Relaxed structures from a DFT study of an ordered monolayer of the thiol C11H24OS (R-SH → RS* + ½ H2, R = 11-hydroxyundecyl) on bare Cu(100)

They can include metastable forms, forms that only their symmetry keeps from distorting, and reference structures, such as a clean host or a free molecule. Many lattices were held, and may come from another functional. Learned potentials proposed many of the starting structures, and made any amorphous part.

A slab (22 C, 24 Cu, 46 H, 2 O and 2 S atoms), relaxed in rev-vdW-DF2 with the first 12 atoms held:
96
Lattice="2.5175 7.5525 0 -5.035 0 0 0 0 42" pbc="T T F"
Cu -3.776 1.259 1
Cu -1.259 1.259 1
Cu -1.259 3.776 1
Cu 1.259 3.776 1
Cu -1.259 6.294 1
Cu 1.259 6.294 1
Cu -2.518 0 2.78
Cu 0 0 2.78
Cu -2.518 2.518 2.78
Cu 0 2.518 2.78
Cu -2.517 5.035 2.78
Cu 0 5.035 2.78
Cu -3.779 1.268 4.616
Cu -3.756 3.784 4.594
Cu -1.267 3.789 4.647
Cu -1.251 6.268 4.636
Cu 1.257 6.292 4.63
Cu -1.278 1.251 4.676
Cu -0.039 0.008 6.408
Cu -0.035 2.474 6.442
Cu 0.029 5.039 6.425
Cu -2.525 0.026 6.53
Cu -2.481 2.504 6.465
Cu -2.461 5.103 6.591
S 1.236 3.737 7.911
S -1.378 6.769 8.231
H -0.733 0.524 9.048
H -4.211 1.361 9.288
C -4.735 0.402 9.415
C 1.165 4.003 9.746
H 0.852 5.054 9.876
H -2.161 2.724 10.091
H 0.361 3.351 10.122
H -1.795 4.458 10.094
C -2.539 3.711 10.426
C -2.216 7.506 10.867
H -2.736 6.535 10.965
H -0.271 6.578 11.144
H -2.781 0.786 11.293
H -0.325 0.681 11.421
C -0.848 7.433 11.545
C -2.682 3.723 11.952
H -3.381 2.92 12.259
H -3.158 4.671 12.27
H -0.857 2.628 12.364
H -0.677 4.385 12.439
C -1.361 3.556 12.704
C -0.981 7.317 13.065
H -1.61 6.441 13.315
H -4.058 0.645 13.44
H -1.529 0.523 13.55
H 0.892 6.313 13.487
C 0.343 7.217 13.818
C -1.544 3.504 14.222
H -2.222 2.666 14.479
H -2.066 4.423 14.557
H 0.29 2.442 14.667
H 0.436 4.201 14.758
C -0.239 3.357 15.003
C 0.162 7.177 15.336
H -0.498 6.33 15.607
H -2.893 0.537 15.661
H -0.376 0.35 15.83
H 2.006 6.143 15.789
C 1.475 7.062 16.107
C -0.449 3.293 16.516
H -1.125 2.45 16.758
H -0.981 4.207 16.848
H -3.648 2.244 16.989
H -3.52 4.003 17.084
C 0.845 3.153 17.317
C 1.293 7.032 17.625
H 0.616 6.199 17.896
H -1.738 0.404 17.956
H -1.907 5.97 18.004
H -4.271 0.169 18.135
C -2.424 6.875 18.381
C 0.608 3.094 18.827
H -0.02 2.217 19.072
H 0.016 3.978 19.131
H -2.543 2.157 19.392
H -2.506 3.925 19.377
C -3.135 3.056 19.643
C -2.581 6.755 19.897
H -0.698 5.704 20.026
H 1.764 5.925 20.133
H -0.527 0.113 20.322
C -1.243 6.491 20.588
H -0.61 7.395 20.556
C -3.392 3.088 21.14
H 0.94 3.903 21.399
H -3.836 2.136 21.482
O -2.122 3.309 21.811
H -1.674 5.189 21.988
O -1.366 6.125 21.959
H -2.189 2.973 22.724

A slab (22 C, 24 Cu, 46 H, 2 O and 2 S atoms), relaxed in rev-vdW-DF2 with the first 12 atoms held:
96
Lattice="5.035 0 0 0 7.5525 0 0 0 42" pbc="T T F"
Cu 1.259 1.259 1
Cu 3.776 1.259 1
Cu 1.259 3.776 1
Cu 3.776 3.776 1
Cu 1.259 6.294 1
Cu 3.776 6.294 1
Cu 0 0 2.78
Cu 2.518 0 2.78
Cu 0 2.518 2.78
Cu 2.518 2.518 2.78
Cu 0 5.035 2.78
Cu 2.518 5.035 2.78
Cu 1.245 1.264 4.631
Cu 3.773 1.256 4.561
Cu 1.266 3.762 4.62
Cu 3.782 3.796 4.63
Cu 1.26 6.307 4.636
Cu 3.773 6.275 4.662
Cu 2.506 2.55 6.395
Cu 2.464 7.54 6.443
Cu 5.027 7.523 6.434
Cu 0.017 2.547 6.464
Cu 0.019 5.025 6.466
Cu 2.56 5.067 6.522
S 3.72 1.309 7.893
S 1.275 4.498 8.327
H 4.84 6.252 9.087
H 1.511 6.756 9.176
C 0.81 5.937 9.412
C 3.556 1.643 9.712
H 3 2.595 9.784
H 0.437 2.573 10.029
H 0.464 0.811 10.115
H 2.925 0.833 10.113
C 4.91 1.698 10.402
C 0.805 5.61 10.901
H 0.215 4.691 11.078
H 2.714 4.601 11.169
H 2.797 6.362 11.273
H 0.249 6.42 11.413
C 2.179 5.488 11.56
C 4.783 1.743 11.925
H 4.235 2.656 12.232
H 1.65 0.791 12.305
H 4.162 0.893 12.271
H 1.718 2.555 12.308
C 1.101 1.695 12.633
C 2.07 5.423 13.086
H 1.478 4.534 13.377
H 1.483 6.294 13.438
H 4 4.525 13.506
H 4.003 6.29 13.528
C 3.407 5.404 13.825
C 0.986 1.689 14.157
H 0.374 0.821 14.474
H 0.422 2.584 14.486
H 2.895 0.75 14.555
H 2.945 2.513 14.552
C 2.333 1.65 14.875
C 3.247 5.392 15.345
H 2.645 4.512 15.646
H 2.657 6.276 15.657
H 0.129 4.493 15.805
H 0.142 6.259 15.8
C 4.572 5.381 16.104
C 2.207 1.657 16.398
H 1.607 0.784 16.723
H 1.626 2.547 16.714
H 4.127 0.755 16.812
H 4.152 2.517 16.787
C 3.552 1.649 17.122
C 4.391 5.393 17.62
H 3.79 4.517 17.93
H 3.794 6.282 17.904
H 1.286 6.263 18.049
H 1.255 4.501 18.171
C 0.669 5.412 18.399
C 3.435 1.669 18.647
H 0.335 0.766 19.007
H 2.829 0.805 18.983
H 2.863 2.56 18.97
H 0.353 2.529 19.05
C 4.793 1.646 19.347
C 0.447 5.542 19.906
H 4.869 6.441 20.098
H 2.442 6.345 20.152
H 4.906 4.682 20.291
C 1.736 5.688 20.696
C 4.699 1.615 20.871
H 2.223 4.708 20.851
H 4.072 0.762 21.2
H 4.193 2.527 21.237
O 0.958 1.559 21.482
H 1.153 0.62 21.707
O 1.41 6.289 21.972
H 2.121 6.095 22.609

A slab (22 C, 24 Cu, 46 H, 2 O and 2 S atoms), relaxed in rev-vdW-DF2 with the first 12 atoms held:
96
Lattice="5.035 0 0 0 7.5525 0 0 0 42" pbc="T T F"
Cu 1.259 1.259 1
Cu 3.776 1.259 1
Cu 1.259 3.776 1
Cu 3.776 3.776 1
Cu 1.259 6.294 1
Cu 3.776 6.294 1
Cu 0 0 2.78
Cu 2.518 0 2.78
Cu 0 2.518 2.78
Cu 2.518 2.518 2.78
Cu 0 5.035 2.78
Cu 2.518 5.035 2.78
Cu 1.233 1.257 4.611
Cu 3.762 1.264 4.579
Cu 3.785 3.777 4.623
Cu 1.267 6.291 4.649
Cu 3.788 6.289 4.612
Cu 1.272 3.781 4.657
Cu 0.001 2.543 6.448
Cu 2.434 2.558 6.445
Cu 2.453 7.531 6.404
Cu 0.122 5.005 6.485
Cu 2.558 5.016 6.517
Cu 0.004 7.53 6.46
S 3.66 1.266 7.86
S 3.923 5.515 8.264
H 3.836 3.365 9.378
H 2.735 7.518 9.645
C 3.339 0.887 9.653
C 4.102 4.38 9.698
H 1.129 3.73 9.794
H 0.192 7.463 9.901
H 2.729 1.714 10.053
H 0.9 5.42 10.238
C 0.455 4.413 10.345
C 4.64 0.696 10.409
H 0.21 1.62 10.352
H 3.341 4.727 10.416
C 0.376 4.045 11.834
C 4.407 0.314 11.872
H 3.812 6.933 11.92
H 4.856 3.096 11.955
H 2.331 3.135 12.053
H 1.27 6.878 12.175
H 3.789 1.089 12.368
H 4.8 4.809 12.352
H 2.298 4.863 12.409
H 1.29 1.052 12.532
C 1.725 3.924 12.54
C 0.678 0.136 12.641
C 1.599 3.624 14.035
C 0.481 7.392 14.126
H 1.013 2.696 14.178
H 4.913 6.471 14.249
H 3.534 2.679 14.277
H 2.391 6.427 14.444
H 1.009 4.425 14.519
H 4.915 0.65 14.584
H 3.535 4.415 14.592
H 2.404 0.614 14.727
C 2.944 3.49 14.748
C 1.799 7.252 14.884
C 2.811 3.223 16.246
H 2.232 2.294 16.406
C 1.629 7.015 16.383
H 4.756 2.308 16.526
H 1.035 6.096 16.55
H 2.211 4.03 16.708
H 3.548 6.072 16.697
H 1.031 0.286 16.821
H 4.729 4.051 16.798
H 3.557 0.266 16.928
C 4.151 3.122 16.972
C 2.96 6.908 17.123
C 4.008 2.898 18.477
C 2.818 6.709 18.631
H 3.505 1.931 18.663
H 1.002 2.184 18.831
H 2.227 5.794 18.83
H 3.338 3.669 18.899
H 4.748 5.777 18.91
H 0.787 3.927 19.025
H 2.227 7.539 19.065
H 4.761 7.526 19.148
C 0.307 2.95 19.219
C 4.167 6.613 19.34
C 0.154 2.804 20.728
C 4.049 6.418 20.848
H 0.199 1.745 21.038
H 4.216 3.22 21.053
H 3.461 5.505 21.07
H 3.498 7.264 21.294
O 1.234 3.549 21.358
H 0.681 5.482 21.378
O 0.293 6.378 21.498
H 1.275 3.293 22.299

A slab (22 C, 28 Cu, 46 H, 2 O and 2 S atoms), relaxed in rev-vdW-DF2 with the first 14 atoms held:
100
Lattice="-7.5525 2.5175 0 -2.5175 -5.035 0 0 0 42" pbc="T T F"
Cu -3.776 -3.776 1
Cu -8.811 -1.259 1
Cu -6.294 -1.259 1
Cu -3.776 -1.259 1
Cu -1.259 -1.259 1
Cu -6.294 1.259 1
Cu -3.776 1.259 1
Cu -7.553 -2.517 2.78
Cu -5.035 -2.518 2.78
Cu -2.518 -2.518 2.78
Cu -7.553 0 2.78
Cu -5.035 0 2.78
Cu -2.518 0 2.78
Cu 0 0 2.78
Cu -3.777 -3.776 4.589
Cu -8.82 -1.263 4.631
Cu -6.274 -1.277 4.605
Cu -1.268 -1.271 4.649
Cu -3.784 -1.245 4.672
Cu -6.281 1.286 4.651
Cu -3.792 1.258 4.673
Cu -7.579 0.02 6.401
Cu -7.556 -2.498 6.515
Cu -5.01 -2.525 6.475
Cu -2.491 -2.506 6.472
Cu -5.053 0.049 6.517
Cu -2.561 -0.036 6.477
Cu -7.519 2.463 6.467
S -3.79 -3.857 7.961
S -6.437 -1.081 8.056
H -8.044 0.29 9.262
C -7.255 -0.407 9.592
H -3.759 0.392 9.594
C -4.27 -3.846 9.756
H -8.54 -2.117 9.795
H -2.507 -0.843 9.807
H -4.618 -2.816 9.948
H -6.484 0.164 10.138
C -2.82 0.167 10.135
H -3.339 -4.017 10.32
C -7.818 -1.552 10.417
H -7.003 -2.26 10.663
H -1.768 -2.906 11.467
C -8.492 -1.084 11.708
H -5.103 -0.485 11.713
C -3.042 0.189 11.655
H -3.912 -1.787 11.858
H -7.174 2.16 11.903
H -5.802 -3.811 11.968
C -4.132 -0.75 12.175
H -2.087 -0.06 12.159
H -7.774 -0.498 12.314
C -9.021 -2.256 12.534
H -8.175 -2.916 12.809
H -3.074 -3.71 13.522
C -4.258 -0.703 13.7
C -2.213 -4.351 13.798
H -6.344 -1.265 13.848
H -5.222 -2.63 13.946
H -0.819 -1.156 13.981
H -4.428 0.345 14.018
H -3.292 -1.003 14.15
C -5.372 -1.582 14.272
H -9.104 -1.202 14.421
C -7.739 2.011 14.62
H -6.87 1.389 14.914
H -1.856 0.485 15.582
C -5.446 -1.532 15.799
C -0.971 -0.115 15.871
H -7.554 -1.987 15.956
H -2.039 -1.982 16.04
H -6.502 -3.405 16.089
H -5.548 -0.477 16.123
H -4.488 -1.889 16.222
C -6.599 -2.344 16.391
H -2.865 -4.488 16.502
C -1.415 -1.329 16.683
H -8.074 0.586 16.946
H -3.065 -0.378 17.727
C -6.679 -2.251 17.917
H -3.339 -2.84 18.018
H -8.83 -2.5 18.017
C -2.183 -1.006 17.965
H -6.681 -1.182 18.209
H -5.41 1.032 18.273
H -5.773 -2.695 18.369
C -7.928 -2.921 18.497
H -1.548 -0.408 18.643
C -2.634 -2.287 18.666
H -1.753 -2.943 18.799
H -4.155 -1.402 19.938
C -8.043 -2.712 19.997
C -3.293 -2.088 20.023
H -7.852 -1.649 20.246
O -6.871 1.968 20.415
H -3.129 -4.013 20.472
H -7.299 -3.324 20.536
O -3.819 -3.315 20.551
H -2.575 -1.625 20.731
H -6.851 1.733 21.361

A slab (22 C, 28 Cu, 46 H, 2 O and 2 S atoms), relaxed in rev-vdW-DF2 with the first 14 atoms held:
100
Lattice="-7.5525 2.5175 0 -2.5175 -5.035 0 0 0 42" pbc="T T F"
Cu -3.776 -3.776 1
Cu -8.811 -1.259 1
Cu -6.294 -1.259 1
Cu -3.776 -1.259 1
Cu -1.259 -1.259 1
Cu -6.294 1.259 1
Cu -3.776 1.259 1
Cu -7.553 -2.517 2.78
Cu -5.035 -2.518 2.78
Cu -2.518 -2.518 2.78
Cu -7.553 0 2.78
Cu -5.035 0 2.78
Cu -2.518 0 2.78
Cu 0 0 2.78
Cu -3.769 -3.762 4.63
Cu -8.809 -1.253 4.645
Cu -3.773 -1.288 4.635
Cu -6.299 -1.249 4.591
Cu -3.794 1.259 4.637
Cu -1.243 -1.279 4.661
Cu -6.294 1.279 4.662
Cu -2.508 -0.017 6.371
Cu -5.041 -2.584 6.453
Cu -7.584 -2.546 6.485
Cu -4.954 0.017 6.468
Cu -0.027 -0.001 6.503
Cu -7.568 0.062 6.474
Cu -2.549 -2.464 6.558
S -6.256 -1.216 7.892
S -2.254 -3.815 8.384
H -4.625 -4.247 8.796
C -3.724 -4.19 9.435
H -0.959 -1.3 9.487
C -6.126 -1.237 9.742
H -6.481 -3.365 9.901
H -5.044 -1.248 9.961
H -3.848 -3.34 10.132
H -7.921 -2.354 10.09
H -6.547 -0.279 10.088
C -0.99 -0.457 10.203
C -6.852 -2.427 10.352
H -7.555 2.097 10.7
H -3.06 -0.756 10.768
C -2.069 -0.694 11.26
H -1.995 -2.854 11.51
C -6.684 -2.474 11.873
H -2.118 0.191 11.926
H -5.62 -2.652 12.126
C -1.851 -1.942 12.122
H -4.838 0.508 12.061
H -6.942 -1.487 12.304
H -6.1 1.722 12.314
H -8.352 0.547 12.471
C -5.038 1.492 12.528
H -3.825 -1.776 12.99
C -2.785 -1.946 13.332
H -3.138 -4.069 13.634
H -2.537 -1.068 13.961
C -4.854 1.385 14.041
C -2.757 -3.2 14.209
H -5.815 -0.545 14.237
H -3.831 1.028 14.271
H -6.899 0.839 14.431
H -7.457 -2.641 14.49
H -9.266 -0.929 14.487
C -5.887 0.464 14.687
H -4.601 -2.629 15.181
C -3.597 -2.999 15.473
H -1.732 -0.006 15.781
H -3.142 -2.184 16.07
C -5.782 0.351 16.207
C -3.768 -4.23 16.362
H -6.955 -1.458 16.405
H -7.896 0.039 16.435
H -4.824 -0.129 16.486
H -5.76 1.368 16.647
H -2.776 -4.616 16.667
C -6.957 -0.424 16.801
H -5.57 -3.479 17.289
C -4.608 -3.926 17.607
H -2.912 -0.88 17.876
H -4.096 -3.159 18.217
H -1.601 -2.975 18.342
C -7.002 -0.461 18.328
H -8.457 -2.072 18.531
C -2.365 -0.124 18.47
H -6.152 -1.049 18.725
H -6.874 0.569 18.717
C -8.335 -1.015 18.834
H -1.41 -0.577 18.788
H -4.097 0.773 19.412
C -3.187 0.211 19.7
O -3.579 -1.027 20.349
C -8.538 -0.89 20.342
H -2.591 0.828 20.395
H -2.814 -2.756 20.535
O -2.354 -3.608 20.716
H -8.19 0.107 20.683
H -7.944 -1.647 20.883
H -3.972 -0.81 21.215

A slab (22 C, 28 Cu, 46 H, 2 O and 2 S atoms), relaxed in rev-vdW-DF2 with the first 14 atoms held:
100
Lattice="-7.5525 2.5175 0 -2.5175 -5.035 0 0 0 42" pbc="T T F"
Cu -3.776 -3.776 1
Cu -8.811 -1.259 1
Cu -6.294 -1.259 1
Cu -3.776 -1.259 1
Cu -1.259 -1.259 1
Cu -6.294 1.259 1
Cu -3.776 1.259 1
Cu -7.553 -2.517 2.78
Cu -5.035 -2.518 2.78
Cu -2.518 -2.518 2.78
Cu -7.553 0 2.78
Cu -5.035 0 2.78
Cu -2.518 0 2.78
Cu 0 0 2.78
Cu -6.295 -3.758 4.639
Cu -3.756 -3.781 4.624
Cu -3.794 -1.262 4.634
Cu -1.266 -1.275 4.644
Cu -6.293 1.262 4.586
Cu -6.294 -1.275 4.678
Cu -8.805 -1.241 4.67
Cu -5.008 -0.031 6.445
Cu -2.527 0.001 6.372
Cu -2.555 -5.001 6.451
Cu -7.516 -2.483 6.488
Cu -5.038 -2.549 6.531
Cu -2.503 -2.483 6.525
Cu -7.579 -0.011 6.488
S -6.315 1.298 7.916
S -3.738 -2.892 8.396
H -3.098 -0.616 9.022
H -4.856 -0.877 9.098
C -3.881 -1.312 9.369
H -8.381 0.253 9.808
C -6.55 1.402 9.757
H -9.545 -2.655 9.937
H -6.915 -0.714 10.009
H -5.536 1.412 10.192
C -7.386 0.246 10.294
C -3.797 -1.528 10.875
H -5.735 -2.499 10.985
H -4.366 -3.607 11.084
H -2.755 -1.757 11.167
C -4.723 -2.616 11.423
H -4.042 -0.562 11.359
C -7.532 0.319 11.819
H -9.254 -0.999 11.955
H -8.067 1.25 12.094
H -7.7 -1.809 12.178
H -6.527 0.401 12.28
C -8.258 -0.886 12.426
C -4.815 -2.591 12.948
H -4.079 1.218 13.078
H -2.565 0.319 13.24
H -5.288 -1.643 13.273
H -3.793 -2.577 13.377
C -5.585 -3.772 13.532
C -8.42 -0.785 13.944
H -2.587 -4.61 14.129
H -1.424 -2.376 14.195
H -8.585 -2.914 14.295
H -7.421 -0.668 14.41
C -9.128 -1.989 14.569
C -5.714 -3.718 15.052
H -4.946 0.045 15.214
H -6.236 -2.787 15.347
H -3.407 -0.817 15.325
H -4.703 -3.651 15.5
C -3.925 0.111 15.642
C -9.241 -1.903 16.092
H -0.882 -0.696 16.318
H -2.238 -3.499 16.37
H -6.875 0.997 16.429
H -8.227 -1.789 16.526
C -7.409 1.92 16.727
C -4.001 0.14 17.167
H -4.127 -2.002 17.332
H -5.692 -1.195 17.454
H -4.55 1.041 17.501
H -2.975 0.247 17.571
C -4.632 -1.116 17.766
C -7.478 2.001 18.254
H -2.962 -4.62 18.546
H -1.639 -1.836 18.455
H -7.632 -0.131 18.669
H -6.454 2.092 18.666
C -8.182 0.801 18.893
H -4.549 -3.343 19.133
C -4.513 -1.19 19.289
H -3.463 -0.991 19.571
C -4.899 -2.564 19.844
H -5.112 -0.398 19.775
H -5.995 -2.669 19.919
C -8.31 0.953 20.399
H -1.307 -0.639 20.656
O -1.465 -2.72 20.926
H -7.307 1.016 20.859
O -4.378 -2.813 21.148
H -3.396 -2.752 21.081
H -8.802 -0.285 21.873

A slab (11 C, 16 Cu, 23 H, 1 O and 1 S atoms), relaxed in rev-vdW-DF2 with the first 8 atoms held:
52
Lattice="5.035 0 0 0 5.035 0 0 0 42" pbc="T T F"
Cu 1.259 1.259 1
Cu 3.776 1.259 1
Cu 1.259 3.776 1
Cu 3.776 3.776 1
Cu 0 0 2.78
Cu 2.518 0 2.78
Cu 0 2.518 2.78
Cu 2.518 2.518 2.78
Cu 1.25 1.258 4.594
Cu 3.789 1.26 4.632
Cu 1.259 3.778 4.623
Cu 3.776 3.776 4.673
Cu 2.538 2.546 6.44
Cu 5.014 2.537 6.478
Cu 2.543 5.018 6.453
Cu 5.019 5.005 6.468
S 1.378 1.275 7.964
H 3.414 4.634 9.181
H 3.073 2.113 9.451
C 2.273 1.372 9.605
C 2.842 0.028 10.028
H 2.018 4.356 10.242
H 1.554 1.771 10.341
H 4.88 3.39 10.878
H 4.585 0.863 10.987
C 3.763 0.168 11.243
C 4.352 3.878 11.722
H 3.533 3.191 12.008
H 3.214 0.645 12.079
H 1.345 2.188 12.626
H 1.116 4.702 12.599
C 0.275 4.048 12.9
C 0.824 2.73 13.441
H 5.017 2.077 13.742
H 4.79 4.587 13.716
H 2.863 1.058 14.314
H 2.618 3.563 14.318
C 1.78 2.904 14.62
C 2.339 1.581 15.138
H 1.505 0.915 15.429
H 1.263 3.432 15.446
H 4.129 2.413 16.022
H 4.373 4.93 15.953
C 3.301 1.741 16.317
C 3.875 0.408 16.797
H 2.777 2.251 17.149
H 3.053 4.783 17.133
H 0.658 1.263 17.615
C 4.889 0.572 17.921
O 0.526 4.378 18.257
H 4.889 3.744 18.573
H 4.402 1.003 18.819

A slab (11 C, 16 Cu, 23 H, 1 O and 1 S atoms), relaxed in rev-vdW-DF2 with the first 8 atoms held:
52
Lattice="2.5175 5.035 0 -5.035 0 0 0 0 42" pbc="T T F"
Cu -3.776 1.259 1
Cu -1.259 1.259 1
Cu -1.259 3.776 1
Cu 1.259 3.776 1
Cu -2.518 0 2.78
Cu 0 0 2.78
Cu -2.518 2.518 2.78
Cu 0 2.518 2.78
Cu -3.779 1.278 4.646
Cu -1.26 3.764 4.586
Cu 1.261 3.776 4.641
Cu -1.254 1.246 4.68
Cu -2.497 0.018 6.449
Cu -0.006 0.019 6.47
Cu -2.545 2.493 6.471
Cu 0.016 2.499 6.49
S -1.238 3.912 8.016
H -0.461 0.877 9.24
H -2.962 0.729 9.339
C -1.103 4.917 9.589
C 0.059 0.367 10.075
H -0.597 4.28 10.332
H 1.947 4.535 10.357
H 0.802 2.207 10.924
H -1.725 2.287 11.007
C 0.204 1.334 11.254
C -1.131 1.821 11.818
H -4.247 0.856 12.064
H -1.723 0.951 12.165
H -0.368 3.681 12.621
H -2.893 3.769 12.767
C -0.96 2.812 12.97
C -2.278 3.307 13.564
H -0.353 2.342 13.768
H -2.864 2.441 13.931
H -4.039 0.151 14.327
H -1.524 0.183 14.541
C -2.085 4.309 14.704
C 1.639 4.783 15.33
H -1.445 3.857 15.485
H 1.087 3.911 15.732
H -0.104 1.636 16.062
H -2.632 1.705 16.229
C -0.684 0.774 16.447
C -2.006 1.271 17.03
H -0.066 0.33 17.249
H -2.576 0.42 17.448
H -1.236 3.174 17.716
C -1.815 2.317 18.112
O -3.122 2.75 18.55
H -1.24 1.894 18.96
H -3.005 3.457 19.209

A slab (11 C, 16 Cu, 23 H, 1 O and 1 S atoms), relaxed in rev-vdW-DF2 with the first 8 atoms held:
52
Lattice="5.035 0 0 0 5.035 0 0 0 42" pbc="T T F"
Cu 1.259 1.259 1
Cu 3.776 1.259 1
Cu 1.259 3.776 1
Cu 3.776 3.776 1
Cu 0 0 2.78
Cu 2.518 0 2.78
Cu 0 2.518 2.78
Cu 2.518 2.518 2.78
Cu 1.271 1.259 4.632
Cu 3.766 1.261 4.594
Cu 3.777 3.775 4.621
Cu 1.258 3.776 4.672
Cu 0.006 2.538 6.449
Cu 0.03 5.011 6.437
Cu 2.49 2.542 6.464
Cu 2.512 5.017 6.469
S 3.933 1.234 7.994
H 1.054 2.901 9.107
H 0.74 0.401 9.309
C 4.971 1.116 9.547
C 0.503 2.463 9.963
H 4.713 3.161 10.199
H 4.326 0.68 10.329
H 2.549 4.147 10.815
H 2.274 1.638 10.877
C 1.448 2.317 11.158
C 2.028 3.64 11.653
H 0.917 1.82 11.994
H 1.205 4.317 11.954
H 3.825 2.798 12.517
H 4.078 0.273 12.571
C 2.991 3.456 12.826
C 3.555 4.762 13.38
H 2.469 2.913 13.639
H 2.722 0.385 13.695
H 0.306 3.89 14.236
H 0.587 1.357 14.272
C 4.514 4.557 14.552
C 0.06 0.827 15.089
H 4.27 1.499 15.395
H 3.993 4.025 15.371
H 2.139 2.456 15.934
H 1.837 4.984 15.961
C 1.02 0.63 16.262
C 1.613 1.947 16.763
H 0.491 0.115 17.087
H 0.807 2.63 17.086
H 3.39 1.04 17.6
C 2.596 1.749 17.901
O 3.164 3.037 18.23
H 2.083 1.316 18.783
H 3.85 2.907 18.909
